Relaxed point defects in GaAl2PAs2 (Cmc21)

Each is one defect in a periodic cell, named by the atoms that it adds and removes. Nearby atoms may have rearranged, and its site needn't be the most stable one. Unless it was free, the lattice is the bulk crystal's, which may come from another functional.

Ge in place of one As atom (Al48As47Ga24GeP24, charge -1), relaxed in r2SCAN:
144
Lattice="11.86 6.8486 6.5047 -11.86 6.8486 6.5047 0 -13.6972 6.5047" pbc="T T T"
P 0.001 -4.543 2.456
As -1.964 -1.155 2.457
As 1.964 -1.148 2.459
As -3.967 2.276 2.452
P -0.011 2.301 2.472
As 3.986 2.271 2.461
Al -1.922 1.169 3.245
Al 1.926 1.183 3.24
Ga 0.002 -2.34 3.332
P -0.003 -9.152 5.692
As -1.954 -5.702 5.711
As 1.96 -5.705 5.688
As -3.968 -2.28 5.709
P -0.002 -2.306 5.716
As 3.969 -2.277 5.708
P -5.931 1.12 5.714
As -1.961 1.145 5.706
P 5.929 1.117 5.714
As 1.961 1.151 5.705
P -0.014 4.537 5.719
As -7.892 4.574 5.709
As -3.97 4.571 5.704
As 3.98 4.563 5.713
As 7.892 4.571 5.708
Al -1.918 -8.026 6.513
Al 1.92 -8.027 6.532
Al -3.997 -4.603 6.506
Al 3.991 -4.601 6.508
Al -1.925 -1.171 6.503
Al 1.926 -1.169 6.499
Al -7.857 2.253 6.5
Al -4.002 2.25 6.499
Al 4.005 2.255 6.505
Al 7.855 2.25 6.501
Al -9.933 5.682 6.506
Al -1.922 5.672 6.502
Al 1.924 5.672 6.477
Al 9.93 5.68 6.504
Ga 0.001 -11.342 6.596
Ga 0.016 -4.514 6.593
Ga -5.927 -1.085 6.578
Ga 5.929 -1.085 6.583
Ga -0.001 2.347 6.581
Ga -5.926 5.763 6.582
Ga 5.924 5.757 6.583
As 1.964 5.7 8.946
P -5.934 -7.97 8.969
As -1.964 -8.011 8.968
Ge 1.972 -7.989 8.954
P 5.948 -7.979 8.973
As -7.89 -4.576 8.954
As -3.964 -4.575 8.963
As 3.964 -4.557 8.963
As 7.891 -4.575 8.963
P 0.002 -4.524 8.976
As -9.898 -1.15 8.956
P -5.925 -1.12 8.963
As -1.966 -1.138 8.961
As 1.962 -1.148 8.96
P 5.936 -1.114 8.97
As 9.897 -1.145 8.952
As -7.888 2.275 8.955
As -3.969 2.274 8.958
P 0.002 2.302 8.97
As 3.973 2.274 8.965
As 7.894 2.276 8.96
P -5.921 5.718 8.968
As -1.962 5.701 8.962
P 5.935 5.731 8.973
As -3.967 9.121 8.959
As 3.972 9.126 8.964
P 0.003 9.156 8.973
Al -4.001 -9.096 9.747
Al 3.979 -9.082 9.744
Al -1.914 -5.688 9.745
Al 1.919 -5.708 9.746
Al 4.003 4.599 9.749
Al 1.928 8.015 9.748
Ga 0.066 -9.158 9.818
Ga -5.928 -5.764 9.835
Ga 5.914 -5.77 9.822
Al -7.85 -2.255 9.75
Al -4.003 -2.255 9.755
Ga -0.01 -2.334 9.833
Al 4.01 -2.251 9.75
Al 7.858 -2.255 9.754
Ga -5.932 1.082 9.84
Ga 5.935 1.086 9.838
Al -9.933 1.175 9.75
Al -1.928 1.177 9.755
Al 1.928 1.168 9.751
Al 9.937 1.173 9.758
Ga 0.004 4.512 9.825
Al -7.854 4.596 9.755
Al -4.001 4.589 9.755
Al 7.857 4.592 9.756
Ga -5.935 7.924 9.83
Ga 5.935 7.937 9.834
Al -1.926 8.023 9.751
As -9.9 -5.695 12.215
P -5.932 -5.73 12.22
As -1.957 -5.703 12.211
As 1.96 -5.689 12.219
P 5.923 -5.734 12.216
As 9.902 -5.698 12.214
As -7.894 -2.277 12.193
As -3.971 -2.278 12.212
P -0.005 -2.302 12.221
As 3.969 -2.276 12.212
As 7.893 -2.276 12.212
P -5.937 1.116 12.225
As -1.964 1.146 12.213
As 1.961 1.146 12.209
P 5.932 1.119 12.223
P -0.002 4.544 12.213
As -3.971 4.568 12.212
As 3.969 4.571 12.209
As -1.962 7.997 12.209
As 1.96 7.996 12.208
P -0.001 11.398 12.222
Al -7.854 -4.586 13.013
Al -3.999 -4.602 13.003
Al 3.998 -4.599 13.008
Al 7.851 -4.602 13.001
Al -1.929 -1.174 13.009
Al 1.926 -1.176 13.005
Al -4.009 2.246 13.01
Al 4.004 2.25 13.004
Al -1.929 5.677 13.002
Al 1.926 5.674 13.006
Ga 0.007 -4.512 13.089
Ga -5.942 -1.095 13.094
Ga 5.931 -1.089 13.087
Ga 0 2.337 13.08
Ga 0 9.191 13.081
As -1.952 -1.149 15.468
As 1.965 -1.148 15.464
P 0.004 2.301 15.464
Al -3.996 -2.253 16.256
Ga 0.004 -2.336 16.342
Al 4.003 -2.25 16.261
Al -1.925 1.174 16.261
Al 1.928 1.172 16.262
Ga -0.008 4.505 16.332

Ge in place of one As atom (Al48As47Ga24GeP24, charge +1, atomic moments summing to 1.1 μB), relaxed in r2SCAN:
144
Lattice="11.86 6.8486 6.5047 -11.86 6.8486 6.5047 0 -13.6972 6.5047" pbc="T T T"
P 0.003 -4.54 2.456
As -1.96 -1.143 2.451
As 1.963 -1.147 2.452
As -3.967 2.279 2.454
P -0.004 2.314 2.478
As 3.979 2.257 2.451
Ga 0 -2.334 3.32
Al -1.925 1.176 3.256
Al 1.924 1.175 3.25
P 0.009 -9.14 5.723
As -1.965 -5.7 5.709
As 1.962 -5.677 5.687
As -3.973 -2.279 5.702
P -0.007 -2.301 5.706
As 3.969 -2.265 5.706
P -5.936 1.121 5.71
As -1.97 1.146 5.713
P 5.928 1.121 5.716
As 1.948 1.15 5.71
As -7.897 4.576 5.704
As -3.978 4.571 5.709
As 3.965 4.571 5.707
As 7.889 4.574 5.706
P -0.029 4.529 5.754
Al -1.918 -8.016 6.519
Al 1.957 -7.992 6.491
Al -4.009 -4.6 6.499
Al 4.006 -4.586 6.493
Al -1.934 -1.173 6.499
Al 1.92 -1.172 6.5
Al 3.994 2.246 6.502
Al -7.858 2.257 6.496
Al -4.011 2.251 6.503
Al 7.855 2.253 6.505
Al -9.94 5.678 6.498
Al -1.944 5.675 6.519
Al 1.91 5.665 6.503
Al 9.932 5.687 6.5
Ga 0.004 -11.341 6.601
Ga -0.004 -4.505 6.571
Ga -5.928 -1.083 6.572
Ga 5.931 -1.085 6.585
Ga -0.014 2.329 6.603
Ga -5.936 5.762 6.578
Ga 5.931 5.766 6.583
P -5.926 -7.967 8.963
As -1.953 -8.004 8.974
Ge 1.942 -8.015 8.97
P 5.945 -7.971 8.955
As -7.89 -4.569 8.96
As -3.971 -4.573 8.957
As 3.975 -4.572 8.952
As 7.894 -4.574 8.963
P -0.016 -4.523 8.958
As -9.89 -1.143 8.954
P -5.92 -1.114 8.956
As -1.964 -1.141 8.957
As 1.964 -1.147 8.96
P 5.937 -1.118 8.969
As 9.904 -1.146 8.964
As -7.88 2.284 8.952
As -3.963 2.278 8.961
P 0.003 2.301 8.981
As 3.972 2.278 8.96
As 7.894 2.276 8.96
P -5.923 5.727 8.963
As -1.961 5.704 8.971
As 1.966 5.698 8.96
P 5.934 5.732 8.966
As -3.963 9.124 8.958
As 3.97 9.124 8.955
P 0.005 9.153 8.965
Al 4.035 -9.119 9.748
Al 1.916 -5.64 9.742
Al -7.842 -2.244 9.742
Al -9.924 1.184 9.735
Al -4.001 -9.1 9.758
Ga -5.929 -5.762 9.831
Ga 5.934 -5.769 9.831
Al -1.928 -5.68 9.754
Al -4 -2.253 9.752
Ga -0.001 -2.316 9.839
Al 7.863 -2.254 9.757
Al 4.009 -2.244 9.755
Ga -5.923 1.088 9.83
Ga 5.936 1.087 9.836
Al -1.922 1.178 9.765
Al 1.933 1.174 9.759
Al 9.939 1.176 9.755
Ga 0.005 4.511 9.834
Al -7.852 4.604 9.753
Al -3.997 4.597 9.761
Al 4.01 4.599 9.758
Al 7.862 4.595 9.751
Ga -5.909 7.926 9.841
Ga 5.934 7.937 9.832
Al -1.918 8.023 9.76
Al 1.931 8.019 9.752
Ga 0.041 -9.171 9.886
As -9.908 -5.696 12.215
P -5.935 -5.732 12.214
As -1.966 -5.705 12.213
As 1.952 -5.707 12.205
P 5.929 -5.73 12.215
As 9.905 -5.688 12.217
As -7.878 -2.277 12.198
As -3.961 -2.28 12.207
P -0.001 -2.307 12.219
As 3.97 -2.28 12.21
As 7.898 -2.272 12.214
P -5.931 1.122 12.214
As -1.962 1.148 12.219
As 1.959 1.143 12.214
P 5.923 1.117 12.218
P -0.003 4.544 12.217
As -3.971 4.573 12.216
As 3.968 4.572 12.215
As -1.962 7.999 12.216
As 1.959 7.999 12.208
P -0.007 11.395 12.214
Al -7.861 -4.596 13.001
Al -4.01 -4.6 13.004
Al 4.004 -4.601 13.003
Al 7.857 -4.595 13.008
Al -1.927 -1.173 13.011
Al 1.927 -1.178 13.009
Al -4.007 2.25 13.011
Al 4 2.251 13.007
Al -1.927 5.677 13.008
Al 1.923 5.676 13.001
Ga -0.009 -4.515 13.085
Ga -5.922 -1.086 13.075
Ga 5.934 -1.087 13.084
Ga 0.001 2.34 13.084
Ga -0.001 9.192 13.079
As -1.951 -1.143 15.467
As 1.967 -1.145 15.464
P 0.007 2.314 15.471
Al -3.988 -2.254 16.258
Ga 0.01 -2.335 16.334
Al 4.008 -2.248 16.256
Al -1.917 1.18 16.263
Al 1.928 1.177 16.261
Ga 0.012 4.52 16.341

Ge in place of one As atom (Al48As47Ga24GeP24, atomic moments summing to 0.6 μB), loosely relaxed in r2SCAN:
144
Lattice="11.86 6.8486 6.5047 -11.86 6.8486 6.5047 0 -13.6972 6.5047" pbc="T T T"
As -3.971 2.274 2.45
P 0.004 -4.541 2.454
As -1.965 -1.153 2.456
As 1.963 -1.139 2.456
P -0.019 2.303 2.463
As 3.956 2.305 2.455
Al -1.928 1.17 3.245
Al 1.914 1.191 3.247
Ga 0.001 -2.337 3.325
P -0.017 -9.159 5.688
As -1.966 -5.708 5.705
As 1.959 -5.701 5.684
As -3.971 -2.283 5.707
P -0.003 -2.313 5.712
As 3.965 -2.279 5.706
P -5.936 1.119 5.712
As -1.968 1.139 5.706
As 1.951 1.15 5.708
P 5.926 1.121 5.716
P -0.019 4.536 5.722
As -7.899 4.574 5.705
As -3.979 4.57 5.705
As 3.981 4.571 5.726
As 7.886 4.572 5.707
Al -1.932 -8.03 6.505
Al 1.901 -8.031 6.504
Al -4.005 -4.604 6.504
Al 3.991 -4.604 6.503
Al -1.93 -1.179 6.501
Al 1.921 -1.174 6.499
Al -4.009 2.247 6.499
Al 3.995 2.248 6.508
Al -7.86 2.253 6.498
Al 7.854 2.251 6.503
Al -9.939 5.681 6.503
Al -1.934 5.669 6.504
Al 1.912 5.666 6.493
Al 9.927 5.678 6.505
Ga -0.015 -11.349 6.588
Ga 0.001 -4.525 6.576
Ga -5.93 -1.086 6.574
Ga 5.924 -1.088 6.583
Ga -0.014 2.341 6.583
Ga -5.937 5.762 6.576
Ga 5.93 5.765 6.595
Ge 1.951 -8.015 8.932
As 9.898 -1.143 8.949
P -5.93 -7.97 8.967
As -1.962 -8.018 8.96
P 5.953 -7.957 8.97
As -7.891 -4.57 8.955
As -3.96 -4.58 8.962
P 0.015 -4.565 8.963
As 3.986 -4.561 8.96
As 7.909 -4.562 8.955
As -9.904 -1.151 8.952
As -1.953 -1.159 8.96
As 1.965 -1.152 8.958
P -5.921 -1.117 8.959
P 5.935 -1.112 8.968
As -7.887 2.281 8.953
As -3.967 2.276 8.958
P 0.001 2.304 8.967
As 3.973 2.271 8.963
As 7.895 2.275 8.959
P -5.934 5.745 8.964
As -1.961 5.7 8.961
As 1.962 5.698 8.952
P 5.937 5.73 8.977
As -3.968 9.131 8.959
As 3.97 9.127 8.968
P 0 9.156 8.972
Al -4.002 -9.102 9.749
Al -1.915 -5.698 9.75
Al -7.851 -2.246 9.744
Al -9.93 1.174 9.743
Ga 0.059 -9.166 9.827
Al 4.022 -9.05 9.78
Ga -5.932 -5.763 9.829
Ga 5.946 -5.751 9.831
Al 1.969 -5.683 9.769
Ga 0.013 -2.354 9.837
Al -4.001 -2.257 9.753
Al 4.014 -2.246 9.755
Al 7.86 -2.247 9.752
Ga -5.93 1.086 9.836
Ga 5.938 1.087 9.839
Al -1.921 1.17 9.755
Al 1.927 1.171 9.754
Al 9.94 1.174 9.753
Ga 0.005 4.512 9.833
Al -7.856 4.602 9.754
Al -4.005 4.602 9.754
Al 4.006 4.598 9.751
Al 7.86 4.59 9.756
Ga 5.934 7.938 9.833
Ga -5.935 7.955 9.837
Al -1.926 8.021 9.754
Al 1.928 8.017 9.752
As -9.91 -5.696 12.214
P -5.941 -5.727 12.216
As -1.966 -5.705 12.212
As 1.964 -5.694 12.224
P 5.924 -5.732 12.217
As 9.892 -5.705 12.208
As -7.895 -2.273 12.191
As -3.977 -2.277 12.211
P -0.003 -2.311 12.221
As 3.966 -2.28 12.21
As 7.882 -2.279 12.207
P -5.936 1.117 12.221
As -1.964 1.144 12.209
As 1.959 1.143 12.208
P 5.925 1.117 12.222
P -0.005 4.542 12.217
As -3.976 4.572 12.208
As 3.967 4.573 12.207
As -1.964 7.997 12.208
As 1.958 7.995 12.208
P -0.005 11.395 12.22
Al -7.868 -4.585 13.004
Al -4.01 -4.6 13.004
Al 4.003 -4.599 13.017
Al 7.85 -4.6 13.002
Al -1.932 -1.177 13.007
Al 1.923 -1.178 13.007
Al -4.008 2.249 13.006
Al 3.999 2.252 13.005
Al -1.933 5.676 13.002
Al 1.922 5.673 13.004
Ga -0.007 -4.519 13.094
Ga -5.945 -1.091 13.09
Ga 5.927 -1.09 13.086
Ga -0.002 2.334 13.081
Ga -0.003 9.189 13.079
As -1.949 -1.15 15.464
As 1.964 -1.147 15.463
P 0.006 2.303 15.462
Ga 0.008 -2.334 16.342
Al -3.991 -2.244 16.261
Al 4.004 -2.247 16.258
Al -1.918 1.174 16.257
Al 1.928 1.175 16.261
Ga -0.012 4.505 16.328
